Relaxed structures from a DFT study of Co substituting for Al at the Σ3 (111)[1-10] symmetric tilt grain boundary in CsCl-type NiAl

They can include metastable forms and reference structures, such as a clean host or a free molecule. Learned potentials proposed many of the starting structures, and made any amorphous part.

A bicrystal and its third vector (63 Al, 1 Co and 64 Ni atoms, net moment 2.8 μB), relaxed in r2SCAN:
128
Lattice="8.0999 0 0 4.05 7.0148 0 0.0001 0.0001 27.1207" pbc="T T T"
Al 1.014 0.586 -0.002
Al 5.064 0.586 -0.001
Al 3.039 4.093 -0.001
Al 7.089 4.093 -0.001
Ni 5.064 2.924 1.185
Ni 9.114 2.924 1.183
Ni 7.089 6.431 1.183
Ni 11.139 6.431 1.183
Al 3.039 1.755 1.754
Al 7.089 1.755 1.755
Al 5.064 5.263 1.755
Al 9.114 5.262 1.757
Ni 1.014 0.586 2.583
Ni 5.064 0.587 2.582
Ni 3.04 4.093 2.582
Ni 7.089 4.093 2.582
Al 5.066 2.925 3.525
Al 9.116 2.927 3.524
Al 7.092 6.432 3.524
Al 11.14 6.432 3.524
Ni 3.041 1.756 4.283
Ni 7.092 1.756 4.284
Ni 5.067 5.264 4.284
Ni 9.117 5.264 4.291
Al 1.017 0.587 5.115
Al 5.067 0.587 5.116
Al 3.041 4.095 5.116
Al 7.092 4.095 5.117
Ni 5.068 2.926 5.974
Ni 9.118 2.924 5.975
Ni 7.091 6.434 5.975
Ni 11.144 6.434 5.975
Al 3.046 1.759 6.777
Al 7.088 1.759 6.777
Al 5.067 5.259 6.777
Al 9.117 5.264 6.783
Ni 1.017 0.587 7.564
Ni 5.067 0.586 7.594
Ni 3.041 4.095 7.594
Ni 7.093 4.095 7.595
Al 5.068 2.926 8.455
Al 9.118 2.911 8.455
Al 7.08 6.441 8.455
Al 11.155 6.441 8.455
Ni 3.035 1.753 9.275
Ni 7.101 1.752 9.275
Ni 5.068 5.274 9.274
Ni 9.118 5.264 9.261
Co 1.019 0.589 10.027
Al 5.069 0.588 10.037
Al 3.044 4.096 10.037
Al 7.094 4.096 10.037
Ni 5.07 2.928 10.977
Ni 9.121 2.927 10.979
Ni 7.094 6.436 10.979
Ni 11.146 6.436 10.978
Al 3.043 1.757 11.79
Al 7.098 1.757 11.79
Al 5.07 5.269 11.79
Al 9.12 5.266 11.793
Ni 1.021 0.59 12.352
Ni 5.071 0.59 12.377
Ni 3.046 4.097 12.377
Ni 7.095 4.097 12.377
Al 5.071 2.928 13.554
Al 9.12 2.928 13.559
Al 7.096 6.435 13.559
Al 11.145 6.435 13.559
Ni 1.022 0.59 14.725
Ni 5.072 0.594 14.738
Ni 3.05 4.096 14.738
Ni 7.094 4.096 14.738
Al 3.044 1.758 15.318
Al 7.098 1.758 15.318
Al 5.071 5.268 15.318
Al 9.121 5.267 15.311
Ni 5.071 2.928 16.14
Ni 9.121 2.929 16.139
Ni 7.097 6.435 16.139
Ni 11.146 6.435 16.139
Al 1.019 0.589 17.074
Al 5.069 0.588 17.082
Al 3.044 4.097 17.082
Al 7.095 4.097 17.082
Ni 3.044 1.758 17.849
Ni 7.092 1.758 17.849
Ni 5.069 5.264 17.849
Ni 9.118 5.265 17.843
Al 5.068 2.926 18.672
Al 9.118 2.927 18.67
Al 7.094 6.434 18.67
Al 11.143 6.434 18.67
Ni 1.017 0.588 19.529
Ni 5.067 0.589 19.534
Ni 3.043 4.094 19.534
Ni 7.091 4.094 19.534
Al 3.042 1.757 20.34
Al 7.093 1.757 20.34
Al 5.068 5.265 20.34
Al 9.118 5.264 20.337
Ni 5.068 2.926 21.144
Ni 9.118 2.927 21.143
Ni 7.094 6.433 21.143
Ni 11.142 6.433 21.143
Al 1.017 0.588 22.006
Al 5.067 0.588 22.007
Al 3.042 4.095 22.007
Al 7.092 4.095 22.007
Ni 3.042 1.757 22.83
Ni 7.092 1.757 22.83
Ni 5.067 5.264 22.83
Ni 9.117 5.264 22.83
Al 5.066 2.925 23.597
Al 9.116 2.925 23.596
Al 7.091 6.433 23.596
Al 11.142 6.433 23.596
Ni 1.015 0.586 24.539
Ni 5.065 0.586 24.539
Ni 3.04 4.094 24.539
Ni 7.09 4.094 24.539
Al 3.039 1.755 25.361
Al 7.09 1.755 25.361
Al 5.064 5.263 25.361
Al 9.115 5.263 25.361
Ni 5.064 2.924 25.94
Ni 9.114 2.925 25.939
Ni 7.09 6.431 25.939
Ni 11.139 6.431 25.939

A bicrystal and its third vector (64 Al and 64 Ni atoms), relaxed in r2SCAN:
128
Lattice="8.0999 0 0 4.05 7.0148 0 0 0 27.1236" pbc="T T T"
Al 1.012 0.585 0
Al 5.062 0.585 0
Al 3.037 4.092 0
Al 7.087 4.092 0
Ni 5.062 2.923 1.182
Ni 9.112 2.923 1.182
Ni 7.087 6.43 1.182
Ni 11.137 6.43 1.182
Al 3.037 1.754 1.758
Al 7.087 1.754 1.758
Al 5.062 5.261 1.758
Al 9.112 5.261 1.758
Ni 1.012 0.585 2.58
Ni 5.062 0.585 2.58
Ni 3.037 4.092 2.58
Ni 7.087 4.092 2.58
Al 5.062 2.923 3.524
Al 9.112 2.923 3.524
Al 7.087 6.43 3.524
Al 11.137 6.43 3.524
Ni 3.037 1.754 4.29
Ni 7.087 1.754 4.29
Ni 5.062 5.261 4.29
Ni 9.112 5.261 4.29
Al 1.012 0.585 5.113
Al 5.062 0.585 5.113
Al 3.037 4.092 5.113
Al 7.087 4.092 5.113
Ni 5.062 2.923 5.976
Ni 9.112 2.923 5.976
Ni 7.087 6.43 5.976
Ni 11.137 6.43 5.976
Al 3.037 1.754 6.781
Al 7.087 1.754 6.781
Al 5.062 5.261 6.781
Al 9.112 5.261 6.781
Ni 1.012 0.585 7.586
Ni 5.062 0.585 7.586
Ni 3.037 4.092 7.586
Ni 7.087 4.092 7.586
Al 5.062 2.923 8.449
Al 9.112 2.923 8.449
Al 7.087 6.43 8.449
Al 11.137 6.43 8.449
Ni 3.037 1.754 9.272
Ni 7.087 1.754 9.272
Ni 5.062 5.261 9.272
Ni 9.112 5.261 9.272
Al 1.012 0.585 10.037
Al 5.062 0.585 10.037
Al 3.037 4.092 10.037
Al 7.087 4.092 10.037
Ni 5.062 2.923 10.982
Ni 9.112 2.923 10.982
Ni 7.087 6.43 10.982
Ni 11.137 6.43 10.982
Al 3.037 1.754 11.804
Al 7.087 1.754 11.804
Al 5.062 5.261 11.804
Al 9.112 5.261 11.804
Ni 1.012 0.585 12.38
Ni 5.062 0.585 12.38
Ni 3.037 4.092 12.38
Ni 7.087 4.092 12.38
Al 5.062 2.923 13.562
Al 9.112 2.923 13.562
Al 7.087 6.43 13.562
Al 11.137 6.43 13.562
Ni 1.012 0.585 14.744
Ni 5.062 0.585 14.744
Ni 3.037 4.092 14.744
Ni 7.087 4.092 14.744
Al 3.037 1.754 15.32
Al 7.087 1.754 15.32
Al 5.062 5.261 15.32
Al 9.112 5.261 15.32
Ni 5.062 2.923 16.142
Ni 9.112 2.923 16.142
Ni 7.087 6.43 16.142
Ni 11.137 6.43 16.142
Al 1.012 0.585 17.086
Al 5.062 0.585 17.086
Al 3.037 4.092 17.086
Al 7.087 4.092 17.086
Ni 3.037 1.754 17.852
Ni 7.087 1.754 17.852
Ni 5.062 5.261 17.852
Ni 9.112 5.261 17.852
Al 5.062 2.923 18.675
Al 9.112 2.923 18.675
Al 7.087 6.43 18.675
Al 11.137 6.43 18.675
Ni 1.012 0.585 19.538
Ni 5.062 0.585 19.538
Ni 3.037 4.092 19.538
Ni 7.087 4.092 19.538
Al 3.037 1.754 20.343
Al 7.087 1.754 20.343
Al 5.062 5.261 20.343
Al 9.112 5.261 20.343
Ni 5.062 2.923 21.147
Ni 9.112 2.923 21.147
Ni 7.087 6.43 21.147
Ni 11.137 6.43 21.147
Al 1.012 0.585 22.011
Al 5.062 0.585 22.011
Al 3.037 4.092 22.011
Al 7.087 4.092 22.011
Ni 3.037 1.754 22.834
Ni 7.087 1.754 22.834
Ni 5.062 5.261 22.834
Ni 9.112 5.261 22.834
Al 5.062 2.923 23.599
Al 9.112 2.923 23.599
Al 7.087 6.43 23.599
Al 11.137 6.43 23.599
Ni 1.012 0.585 24.544
Ni 5.062 0.585 24.544
Ni 3.037 4.092 24.544
Ni 7.087 4.092 24.544
Al 3.037 1.754 25.365
Al 7.087 1.754 25.365
Al 5.062 5.261 25.365
Al 9.112 5.261 25.365
Ni 5.062 2.923 25.942
Ni 9.112 2.923 25.942
Ni 7.087 6.43 25.942
Ni 11.137 6.43 25.942

A bicrystal and its third vector (31 Al, 1 Co and 32 Ni atoms, net moment 2.8 μB), relaxed in r2SCAN:
64
Lattice="4.05 0 -0.0001 0 7.0148 0.0044 -0.0005 0.0169 27.1117" pbc="T T T"
Al 1.013 0.585 0.001
Al 3.038 4.093 0.001
Ni 1.011 2.925 1.189
Ni 3.038 6.433 1.19
Al 3.037 1.756 1.75
Al 1.013 5.264 1.754
Ni 1.012 0.589 2.591
Ni 3.038 4.094 2.585
Al 1.013 2.93 3.527
Al 3.038 6.433 3.528
Ni 3.038 1.759 4.276
Ni 1.013 5.266 4.286
Al 1.013 0.59 5.121
Al 3.038 4.098 5.122
Ni 1.013 2.929 5.973
Ni 3.039 6.438 5.978
Al 3.038 1.766 6.773
Al 1.014 5.264 6.779
Ni 1.012 0.592 7.573
Ni 3.04 4.101 7.606
Al 1.014 2.918 8.46
Al 3.038 6.457 8.461
Ni 3.04 1.763 9.275
Ni 1.014 5.28 9.262
Co 1.015 0.6 10.024
Al 3.039 4.108 10.038
Ni 1.013 2.942 10.976
Ni 3.04 6.45 10.976
Al 3.039 1.772 11.775
Al 1.015 5.286 11.776
Ni 1.014 0.608 12.351
Ni 3.04 4.114 12.374
Al 1.015 2.945 13.551
Al 3.04 6.454 13.555
Ni 1.016 0.614 14.72
Ni 3.041 4.113 14.733
Al 3.04 1.776 15.316
Al 1.016 5.287 15.307
Ni 1.015 2.949 16.136
Ni 3.04 6.452 16.135
Al 1.016 0.611 17.069
Al 3.041 4.118 17.076
Ni 3.04 1.783 17.846
Ni 1.016 5.288 17.837
Al 1.016 2.951 18.666
Al 3.042 6.457 18.664
Ni 1.018 0.613 19.524
Ni 3.042 4.119 19.529
Al 3.042 1.781 20.335
Al 1.018 5.29 20.332
Ni 1.017 2.952 21.138
Ni 3.044 6.456 21.136
Al 1.017 0.613 21.999
Al 3.041 4.121 22.001
Ni 3.041 1.783 22.824
Ni 1.015 5.29 22.825
Al 1.015 2.953 23.591
Al 3.04 6.462 23.59
Ni 1.014 0.617 24.532
Ni 3.037 4.125 24.533
Al 3.039 1.786 25.353
Al 1.013 5.294 25.355
Ni 1.014 2.956 25.934
Ni 3.037 6.463 25.934

A bicrystal and its third vector (15 Al, 1 Co and 16 Ni atoms, net moment 2.4 μB), relaxed in r2SCAN:
32
Lattice="4.05 0 0.0003 2.025 3.5074 0.0002 0.0022 0.0005 27.1256" pbc="T T T"
Al 1.015 0.589 0.001
Ni 5.065 2.927 1.196
Al 3.041 1.758 1.752
Ni 1.016 0.589 2.597
Al 5.066 2.927 3.537
Ni 3.042 1.757 4.277
Al 1.017 0.588 5.133
Ni 5.067 2.927 5.984
Al 3.042 1.758 6.776
Ni 1.017 0.589 7.596
Al 5.067 2.927 8.483
Ni 3.042 1.758 9.263
Co 1.017 0.589 10.033
Ni 5.068 2.927 10.99
Al 3.043 1.758 11.752
Ni 1.018 0.589 12.363
Al 5.067 2.927 13.559
Ni 1.017 0.59 14.726
Al 3.042 1.759 15.319
Ni 5.066 2.928 16.143
Al 1.017 0.59 17.075
Ni 3.042 1.759 17.851
Al 5.067 2.928 18.671
Ni 1.018 0.59 19.535
Al 3.043 1.759 20.345
Ni 5.068 2.928 21.144
Al 1.018 0.59 22.013
Ni 3.043 1.759 22.834
Al 5.068 2.928 23.604
Ni 1.018 0.59 24.548
Al 3.043 1.759 25.364
Ni 5.068 2.928 25.952
